Relaxed structures: I4/mmm BaO2(001) on Fd-3m Si(100)

1 cell of BaO2(001) on 1 of Si(100), with [010] along [011]; the film is strained by +1.3% and +1.3% in the plane and −0.3% along its normal. The learned potential PET-MAD placed the film on the substrate, for up to three pairs of terminations. DFT then relaxed up to 6 Å on each side of the interface, with the rest of the substrate held and the rest of the film rigid, and the same atoms of each slab alone.

The interface (6 Ba, 2 H, 12 O and 17 Si atoms), relaxed in r2SCAN+rVV10:
37
Lattice="3.8403 0 0 0 3.8403 0 0 0 56" pbc="T T F"
H 1.923 1.659 6.739
H 1.915 3.691 7.889
Si 1.92 2.223 8.113
Si 3.839 1.895 9.404
Si 0 3.818 10.76
Si 1.92 0.002 12.116
Si 1.92 1.92 13.471
Si 0 1.92 14.829
Si 0 0 16.186
Si 1.92 0 17.544
Si 1.92 1.92 18.902
Si 0 1.92 20.26
Si 0 0 21.617
Si 1.92 0 22.975
Si 1.92 1.92 24.333
Si 0 1.919 25.7
Si 3.817 3.839 27.066
Si 1.893 3.838 28.404
Si 2.146 1.918 29.731
O 0.003 1.918 29.817
O 1.977 1.918 31.474
Ba 0.124 3.838 31.503
O 0.09 3.84 34.131
Ba 2.009 1.919 34.858
O 0.087 3.84 35.605
O 2.007 1.92 37.511
Ba 0.087 3.84 38.256
O 2.007 1.92 39.001
O 0.087 3.84 40.907
Ba 2.007 1.919 41.653
O 0.087 3.84 42.398
O 2.007 1.92 44.304
Ba 0.08 3.833 45.04
O 2.002 1.92 45.782
O 0.081 3.834 47.664
Ba 2 1.905 48.4
O 0.082 3.831 49.159

The strained slab of I4/mmm BaO2(001) alone (6 Ba and 12 O atoms), relaxed in r2SCAN+rVV10:
18
Lattice="3.8403 0 0 0 3.8403 0 0 0 32" pbc="T T F"
O 2.003 1.918 6.784
Ba 0.083 3.834 7.555
O 2.003 1.918 8.273
O 0.083 0.001 10.173
Ba 2.005 1.917 10.91
O 0.086 3.84 11.65
O 2.006 1.92 13.556
Ba 0.086 3.84 14.301
O 2.006 1.92 15.046
O 0.086 3.84 16.952
Ba 2.006 1.92 17.697
O 0.086 3.84 18.443
O 2.006 1.92 20.349
Ba 0.079 3.833 21.085
O 2.001 1.92 21.827
O 0.08 3.834 23.709
Ba 1.999 1.905 24.445
O 0.081 3.831 25.204
